Relaxed structures from a DFT study of an ordered monolayer of the carboxylic acid C13H23F3O2 (R-COOH → RCOO* + H*, R = 12,12,12-trifluorododecyl, H* on a surface anion) on bare monoclinic HfO2(-111)

They can include metastable forms, forms that only their symmetry keeps from distorting, and reference structures, such as a clean host or a free molecule. Many lattices were held, and may come from another functional. Learned potentials proposed many of the starting structures, and made any amorphous part.

A slab (26 C, 6 F, 46 H, 12 Hf and 28 O atoms), relaxed in rev-vdW-DF2 with the first 12 atoms held:
118
Lattice="6.2653 3.6776 0 -5.6051 3.6776 0 0 0 48" pbc="T T F"
O -3.946 3.174 1
O 4.985 4.093 1.448
O -1.22 4.177 1.553
Hf -2.428 2.306 1.904
O 2.559 4.306 1.949
O 1.771 1.988 2.135
Hf 3.791 2.556 2.16
Hf 0.645 3.773 2.445
Hf -5.026 3.994 2.425
O 0.221 5.776 2.943
O -0.571 2.208 3.154
O -3.358 3.061 3.492
O 3.725 2.889 4.125
O 1.03 3.835 4.508
O 0.239 0.28 4.737
Hf -0.121 5.706 5.042
O -1.385 4.099 5.247
Hf -0.281 2.253 5.304
O -2.223 1.679 5.54
Hf -3.34 3.493 5.483
Hf 2.782 3.786 5.743
O 1.796 1.818 6.077
O 1.621 5.608 6.259
O 4.495 2.902 6.6
O -0.277 2.627 7.354
O -3.001 3.483 7.679
O 2.466 3.74 7.846
Hf 1.457 1.718 8.185
O 0.208 0.13 8.384
Hf 1.932 5.678 8.444
Hf 4.49 3.183 8.619
O 0.014 5.077 8.574
Hf -1.267 3.57 8.924
O -2.378 5.381 9.234
O 3.949 5.189 9.328
O 0.494 2.632 9.795
H -2.265 1.612 10.309
O 1.695 5.946 10.556
O 5.242 3.178 10.715
H 0.608 2.752 10.762
O -1.824 3.397 10.934
C 0.739 6.482 11.236
C -1.413 4.01 12.024
H 3.527 2.312 12.055
H -3.382 4.823 12.191
O -0.299 3.777 12.524
C -2.372 5.051 12.564
C 0.937 6.641 12.724
H -0.08 1.42 12.887
H -4.245 2.998 12.925
H 4.739 4.109 13.01
H 0.577 5.69 13.164
C -0.468 0.481 13.32
H 2.847 3.707 13.976
H 1.395 2.728 14.065
C -2.368 5.26 14.075
H -1.328 5.359 14.432
C 2.419 2.813 14.469
H -2.774 4.362 14.577
C -0.4 0.565 14.847
H -0.73 2.698 14.921
H -2.205 1.74 14.992
H 0.654 0.616 15.179
H 5.452 3.319 15.295
C -1.164 1.786 15.37
H 2.021 5.184 15.891
C 2.357 3.045 15.976
H 0.542 4.225 15.954
H 3.384 3.118 16.383
C 1.567 4.294 16.368
H 1.906 2.159 16.464
C -1.196 1.932 16.893
H -3.002 3.122 16.933
H -1.518 4.07 16.883
H -0.161 1.984 17.284
C -1.973 3.172 17.341
H 4.622 4.706 17.349
C 1.5 4.499 17.88
H -0.304 5.699 17.918
H 1.185 6.644 17.869
H 1.043 3.605 18.346
H 2.529 4.55 18.286
C 0.727 5.743 18.319
H -3.845 4.571 18.835
H -2.353 5.509 18.796
C -2.046 3.366 18.856
H -2.512 2.477 19.323
H -1.022 3.42 19.272
C -2.824 4.622 19.26
C 0.682 5.887 19.841
H -0.264 0.679 19.921
H 4.501 3.43 19.954
H 1.716 5.908 20.234
C 5.538 3.444 20.342
H 0.222 4.982 20.279
H 0.911 2.384 20.757
H 2.42 3.299 20.751
C -2.91 4.823 20.772
C 1.931 2.408 21.183
H -3.387 3.94 21.237
H -1.89 4.863 21.197
C 5.515 3.533 21.871
H -0.997 2.014 21.996
H 3.75 4.797 21.99
H -5.323 3.528 22.258
H -0.563 6.307 22.288
C -1.482 1.1 22.363
C 1.864 2.525 22.706
F -0.138 3.862 22.751
F 1.769 4.922 22.827
H 1.352 1.657 23.142
H 2.873 2.537 23.141
C 1.159 3.753 23.224
C -1.559 1.219 23.869
F -2.198 2.361 24.253
F -0.323 1.236 24.464
F 4.04 3.85 24.452
F 1.086 3.786 24.573

A slab (26 C, 6 F, 46 H, 12 Hf and 28 O atoms), relaxed in rev-vdW-DF2 with the first 12 atoms held:
118
Lattice="6.2653 3.6776 0 -5.6051 3.6776 0 0 0 48" pbc="T T F"
O -3.946 3.174 1
O 4.985 4.093 1.448
O -1.22 4.177 1.553
Hf -2.428 2.306 1.904
O 2.559 4.306 1.949
O 1.771 1.988 2.135
Hf 3.791 2.556 2.16
Hf 0.645 3.773 2.445
Hf -5.026 3.994 2.425
O 0.221 5.776 2.943
O -0.571 2.208 3.154
O -3.358 3.061 3.492
O 3.722 2.882 4.126
O 1.028 3.833 4.508
O 0.241 0.277 4.738
Hf -0.124 5.706 5.049
Hf -0.28 2.251 5.3
O -1.384 4.098 5.269
O -2.226 1.676 5.51
Hf -3.338 3.478 5.482
Hf 2.785 3.791 5.744
O 1.805 1.811 6.071
O 1.619 5.602 6.265
O 4.503 2.932 6.598
O -0.295 2.577 7.355
O -3.013 3.436 7.689
O 2.481 3.744 7.857
Hf 1.455 1.672 8.153
O -5.406 3.789 8.465
O -0.021 5.071 8.489
Hf 1.905 5.657 8.477
Hf 4.46 3.175 8.631
Hf -1.254 3.555 8.94
O -2.403 5.341 9.211
O -2.348 1.553 9.451
O 0.551 2.641 9.737
H 3.927 5.204 10.446
O 1.521 5.754 10.596
H 0.695 2.674 10.697
O 5.101 3.056 10.712
O -1.37 3.656 11.01
C 0.513 6.204 11.265
H 1.625 1.053 12.014
H 3.144 1.973 11.961
C -2.26 3.512 11.967
O -2.531 2.399 12.439
C -2.951 4.781 12.427
C 0.535 6.117 12.775
H -0.473 0.877 13.022
H 4.339 3.605 13.05
H 0.065 5.147 13.038
H 1.587 6.053 13.097
C 5.378 3.607 13.412
H 0.783 2.46 13.94
H 2.283 3.394 13.905
C -3.03 4.926 13.945
C 1.808 2.503 14.359
H -3.5 4.026 14.378
H -2.006 4.964 14.362
C 5.376 3.667 14.941
H -1.184 2.13 14.982
H 3.594 4.887 15.005
H -5.458 3.685 15.33
C -1.65 1.23 15.427
H -0.692 6.432 15.36
C 1.731 2.678 15.873
H -0.055 3.898 15.883
H 1.448 4.823 15.853
H 1.256 1.785 16.322
H 2.757 2.713 16.289
C 0.97 3.93 16.301
C -1.735 1.409 16.943
H -3.524 2.625 16.9
H -2.028 3.553 16.864
C -2.507 2.674 17.334
H -0.716 1.451 17.375
H 4.048 4.203 17.402
C 0.898 4.09 17.818
H 0.61 6.236 17.845
H -0.89 5.309 17.877
H 1.927 4.117 18.229
H 0.427 3.19 18.257
C 0.141 5.334 18.281
H -2.914 5.05 18.74
C -2.614 2.905 18.842
H -4.41 4.116 18.774
C -3.395 4.171 19.211
H -1.599 2.963 19.279
H 3.172 5.705 19.318
C 0.094 5.458 19.803
H 3.919 3.008 19.915
H 5.423 3.927 19.889
H -0.374 4.553 20.23
H 1.126 5.47 20.2
C 4.955 3.016 20.308
H 0.325 1.953 20.687
H 1.836 2.867 20.684
C -3.497 4.39 20.72
C 1.343 1.979 21.118
H -3.979 3.511 21.188
H -2.481 4.432 21.152
C 4.923 3.108 21.836
H -1.591 1.589 21.943
H 3.157 4.37 21.936
H 0.347 6.78 22.23
C 4.188 4.355 22.315
H -1.16 5.884 22.252
C 1.268 2.104 22.641
F -0.734 3.441 22.672
F 1.174 4.5 22.753
H 0.755 1.237 23.079
H 2.275 2.119 23.081
C 0.56 3.333 23.151
C 4.103 4.486 23.819
F -2.813 1.948 24.189
F -0.93 0.839 24.419
F 3.441 3.438 24.407
F 0.481 3.373 24.499

A slab (26 C, 6 F, 46 H, 12 Hf and 28 O atoms), relaxed in rev-vdW-DF2 with the first 12 atoms held:
118
Lattice="6.2653 3.6776 0 -5.6051 3.6776 0 0 0 48" pbc="T T F"
O -3.946 3.174 1
O 4.985 4.093 1.448
O -1.22 4.177 1.553
Hf -2.428 2.306 1.904
O 2.559 4.306 1.949
O 1.771 1.988 2.135
Hf 3.791 2.556 2.16
Hf 0.645 3.773 2.445
Hf -5.026 3.994 2.425
O 0.221 5.776 2.943
O -0.571 2.208 3.154
O -3.358 3.061 3.492
O 3.741 2.928 4.138
O 1.047 3.864 4.506
O 0.225 0.27 4.749
O -1.408 4.101 5.149
Hf -0.129 5.708 5.065
Hf -0.281 2.276 5.275
Hf -3.347 3.507 5.466
O -2.205 1.679 5.603
Hf 2.793 3.769 5.779
O 1.78 1.836 6.019
O 1.619 5.592 6.312
O 4.468 2.797 6.68
O -0.137 2.905 7.271
O -3.036 3.608 7.579
O 2.393 3.712 7.917
Hf 1.489 1.733 8.153
O 0.193 0.121 8.374
Hf 2.08 5.729 8.427
Hf 4.457 3.336 8.726
O -2.183 1.652 8.775
Hf -1.283 3.511 8.83
O -2.319 5.319 9.149
O 0.189 5.15 9.307
O 0.431 2.501 9.774
H 0.167 5.224 10.305
O -3.934 2.654 10.531
H 0.163 1.996 10.565
O 4.304 3.576 10.8
O -1.78 3.187 10.874
C -2.924 2.852 11.306
C 3.979 2.72 11.752
H 2 2.042 11.865
H 2.121 3.8 11.923
O -0.865 5.488 12.114
C 2.572 2.876 12.319
C -3.044 2.732 12.797
H 1.146 5.829 12.913
H -4.858 3.88 12.963
H 3.617 5.408 13.061
H -2.329 3.458 13.221
C 1.814 6.595 13.331
H 0.346 2.156 13.809
C 2.416 2.809 13.844
H 0.54 3.903 13.849
H 2.827 1.854 14.219
C 0.947 2.965 14.27
H 3.021 3.604 14.318
H -0.307 5.941 14.903
C 1.752 6.569 14.852
H 5.517 4.01 14.95
H 2.166 5.612 15.228
H -3.869 3.685 15.277
C 0.32 6.737 15.347
H -1.346 2.322 15.753
C 0.732 2.951 15.788
H -1.123 4.072 15.791
H 1.121 2.002 16.209
C -0.733 3.124 16.209
H 1.338 3.753 16.251
H 3.718 2.402 16.854
H 3.927 4.153 16.891
C 0.175 6.722 16.864
H 0.133 0.17 17.308
C 4.329 3.207 17.305
H 0.581 5.773 17.266
H -3.009 2.472 17.731
C -0.937 3.116 17.729
H -2.801 4.223 17.768
H -0.534 2.171 18.144
C -2.394 3.277 18.176
H -0.327 3.922 18.181
H 2.077 2.549 18.777
C 4.139 3.199 18.818
H 2.279 4.302 18.81
C 2.678 3.359 19.233
H -1.067 5.932 19.236
H 4.744 4.008 19.272
C -2.558 3.265 19.7
H 1.642 6.283 19.748
H -4.429 4.358 19.782
H -2.14 2.324 20.104
H -1.945 4.073 20.141
C -4.005 3.415 20.18
H 0.422 2.678 20.732
C 2.481 3.352 20.745
H 0.604 4.434 20.743
H 2.888 2.415 21.166
C 1.019 3.501 21.165
H 3.078 4.165 21.201
C -4.133 3.402 21.708
H -0.42 0.798 21.789
H 0.064 6.396 21.789
H -3.705 2.468 22.107
H -3.523 4.213 22.138
C 0.683 7.221 22.169
C 0.891 3.506 22.687
F -1.157 4.763 22.724
F -1.32 2.584 22.76
H 1.305 2.584 23.115
H 1.46 4.338 23.123
C -0.524 3.624 23.189
C 0.506 7.24 23.673
F 4.796 3.682 24.02
F 0.514 0.918 24.276
F 0.977 6.106 24.28
F -0.607 3.653 24.538

A slab (13 C, 3 F, 23 H, 12 Hf and 26 O atoms), relaxed in rev-vdW-DF2 with the first 12 atoms held:
77
Lattice="6.2653 3.6776 0 -5.6051 3.6776 0 0 0 48" pbc="T T F"
O -3.946 3.174 1
O 4.985 4.093 1.448
O -1.22 4.177 1.553
Hf -2.428 2.306 1.904
O 2.559 4.306 1.949
O 1.771 1.988 2.135
Hf 3.791 2.556 2.16
Hf 0.645 3.773 2.445
Hf -5.026 3.994 2.425
O 0.221 5.776 2.943
O -0.571 2.208 3.154
O -3.358 3.061 3.492
O 3.732 2.902 4.126
O 1.035 3.856 4.503
O 0.228 0.273 4.741
Hf -0.109 5.703 5.028
O -1.389 4.1 5.203
Hf -0.287 2.262 5.313
Hf -3.339 3.505 5.488
O -2.217 1.674 5.58
Hf 2.76 3.788 5.743
O 1.781 1.822 6.044
O 1.626 5.616 6.288
O 4.48 2.857 6.597
O -0.218 2.747 7.339
O -2.985 3.58 7.653
O 2.405 3.688 7.828
Hf 1.487 1.726 8.191
O -5.381 3.805 8.425
Hf 4.504 3.224 8.538
Hf 2.04 5.678 8.461
Hf -1.259 3.544 8.943
O 0.104 5.119 8.878
O -2.2 1.501 9.022
O -2.345 5.4 9.282
O 0.458 2.571 9.828
O -3.99 2.648 10.526
H 0.379 2.167 10.71
O -1.884 3.221 11.06
H 2.369 3.649 11.244
C -2.941 2.542 11.263
H 1.435 1.422 12.236
C 2.268 4.116 12.24
H 1.256 4.56 12.258
H 4.335 4.787 12.437
C 3.318 5.215 12.393
C 1.314 1.955 13.201
H 0.314 2.433 13.184
H 3.389 2.558 13.242
H -3.079 2.084 13.346
C 2.392 3.034 13.313
H 0.899 6.758 13.281
C 1.371 0.926 14.33
H 2.341 3.496 14.318
C -5.357 3.566 14.277
H -3.251 4.094 14.302
H 5.537 4.078 14.373
H -0.104 4.62 14.371
H 1.338 1.451 15.305
C -0.097 5.141 15.348
H 2 5.665 15.281
H -1.072 5.654 15.431
C 1.025 6.179 15.368
H -1.201 2.611 15.509
H 0.99 3.577 16.382
H 1.041 6.671 16.36
C -1.124 3.109 16.493
C 0.027 4.115 16.475
F 3.845 4.172 16.525
H -2.078 3.642 16.653
H -0.044 1.435 17.383
H 0.067 4.643 17.446
C -0.937 2.05 17.583
C 4.161 4.787 17.715
F 3.022 5.421 18.135
H -0.796 2.521 18.57
F 4.405 3.782 18.612

A slab (13 C, 3 F, 23 H, 12 Hf and 26 O atoms), relaxed in rev-vdW-DF2 with the first 12 atoms held:
77
Lattice="6.2653 3.6776 0 -5.6051 3.6776 0 0 0 48" pbc="T T F"
O -3.946 3.174 1
O 4.985 4.093 1.448
O -1.22 4.177 1.553
Hf -2.428 2.306 1.904
O 2.559 4.306 1.949
O 1.771 1.988 2.135
Hf 3.791 2.556 2.16
Hf 0.645 3.773 2.445
Hf -5.026 3.994 2.425
O 0.221 5.776 2.943
O -0.571 2.208 3.154
O -3.358 3.061 3.492
O 3.731 2.9 4.126
O 1.034 3.855 4.503
O 0.228 0.272 4.74
Hf -0.11 5.703 5.031
O -1.389 4.1 5.208
Hf -0.287 2.26 5.311
Hf -3.339 3.503 5.488
O -2.218 1.673 5.577
Hf 2.759 3.787 5.745
O 1.782 1.82 6.044
O 1.625 5.615 6.288
O 4.479 2.859 6.6
O -0.22 2.736 7.336
O -2.991 3.575 7.653
O 2.402 3.685 7.83
Hf 1.482 1.726 8.19
O 0.218 0.13 8.426
Hf 4.499 3.223 8.543
Hf 2.039 5.674 8.465
Hf -1.265 3.534 8.937
O 0.104 5.112 8.873
O -2.212 1.5 9.039
O -2.347 5.394 9.273
O 0.453 2.565 9.853
O -4.059 2.689 10.528
H 0.295 2.046 10.661
O -1.942 3.299 11.023
C -3.101 2.893 11.355
H 1.585 1.692 12.483
C -3.362 2.631 12.819
H 1.861 5.978 12.938
H -2.703 1.79 13.109
C 1.547 1.318 13.525
H 0.631 3.972 13.482
H -2.039 4.204 13.484
H 0.518 0.938 13.691
C -3.061 3.849 13.698
H 2.807 2.924 14.237
C 1.829 2.471 14.489
C 0.755 3.557 14.501
H -0.097 6.215 14.5
H -0.221 3.1 14.762
H -3.075 3.526 14.754
H 2.062 5.107 15.248
H 1.94 2.067 15.516
C 1.07 4.68 15.491
C 0.028 5.796 15.52
H -1.514 1.095 15.582
H -0.957 5.372 15.793
H -4.934 3.713 16.2
H 1.168 4.252 16.507
C 0.374 6.921 16.497
H -2.176 3.315 16.619
C 4.897 4.317 16.583
H 3.933 3.842 16.847
H -0.071 2.19 17.376
H 0.537 6.492 17.502
C -1.051 1.735 17.603
C -2.133 2.815 17.601
H -3.127 2.378 17.791
F -0.711 4.517 18.502
F -2.878 4.891 18.494
H -0.967 1.289 18.609
C -1.932 3.9 18.625
F -2.012 3.441 19.905

A slab (13 C, 3 F, 23 H, 12 Hf and 26 O atoms), relaxed in rev-vdW-DF2 with the first 12 atoms held:
77
Lattice="6.2653 3.6776 0 -5.6051 3.6776 0 0 0 48" pbc="T T F"
O -3.946 3.174 1
O 4.985 4.093 1.448
O -1.22 4.177 1.553
Hf -2.428 2.306 1.904
O 2.559 4.306 1.949
O 1.771 1.988 2.135
Hf 3.791 2.556 2.16
Hf 0.645 3.773 2.445
Hf -5.026 3.994 2.425
O 0.221 5.776 2.943
O -0.571 2.208 3.154
O -3.358 3.061 3.492
O 3.734 2.916 4.136
O 1.039 3.849 4.503
O 0.233 0.271 4.739
Hf -0.128 5.708 5.066
O -1.397 4.103 5.194
Hf -0.275 2.256 5.265
Hf -3.345 3.501 5.476
O -2.21 1.682 5.577
Hf 2.788 3.78 5.775
O 1.786 1.831 6.056
O 1.63 5.595 6.284
O 4.475 2.865 6.659
O -0.204 2.763 7.274
O -3.023 3.584 7.607
O 2.424 3.689 7.916
Hf 1.492 1.735 8.186
O 0.202 0.173 8.37
Hf 1.989 5.698 8.457
Hf 4.486 3.245 8.708
O 0.065 5.086 8.718
Hf -1.265 3.514 8.772
O -2.263 1.635 9.128
O -2.376 5.305 9.324
O 0.305 2.542 9.878
H -0.048 1.791 10.397
O 1.791 6.14 10.569
O 5.279 3.26 10.768
C 0.788 6.55 11.253
H -0.778 4.402 12.397
C 0.969 6.626 12.752
H 0.537 0.331 12.983
H 1.863 6.041 13.012
H 4.468 3.062 13.214
H -2.192 2.352 13.442
C -0.531 4.668 13.443
C -0.253 6.17 13.548
H 0.389 4.105 13.696
H -2.599 4.75 14.07
C -1.913 2.733 14.445
C -1.664 4.24 14.376
H 2.653 4.204 14.517
H -0.092 6.427 14.611
H -0.971 2.215 14.715
H -3.918 2.949 15.226
H -1.442 4.609 15.398
C -3.001 2.376 15.463
C 2.928 4.565 15.528
H 1.265 2.338 15.604
H 3.834 3.997 15.81
H 0.874 4.74 16.208
H -2.683 2.72 16.466
C 1.806 4.226 16.511
H -0.242 0.565 16.591
C 1.553 2.721 16.604
H 2.499 2.21 16.865
H -0.446 2.91 17.428
H 2.062 4.616 17.513
C 0.178 0.841 17.573
C 0.48 2.341 17.625
H -4.508 3.926 17.714
F -0.504 6.417 18.417
H 0.815 2.622 18.638
C 5.465 4.051 18.618
F 4.299 4.778 18.611
F -0.297 0.455 19.882
